Relaxed crystal structures

AsS2 (C2/m), relaxed in r2SCAN+rVV10:
{"group": "C2/m", "cell": {"a": 14.67, "b": 3.686, "c": 11.421, "beta": 123.25}, "sites": [["As", "4i", 0.1286, 0, 0.4382], ["As", "4i", 0.1812, 0, 0.0598], ["S", "4i", 0.1718, 0, 0.8567], ["S", "4i", 0.2917, 0, 0.643], ["S", "4i", 0.4161, 0, 0.4415], ["S", "4i", 0.4691, 0, 0.0624]]}
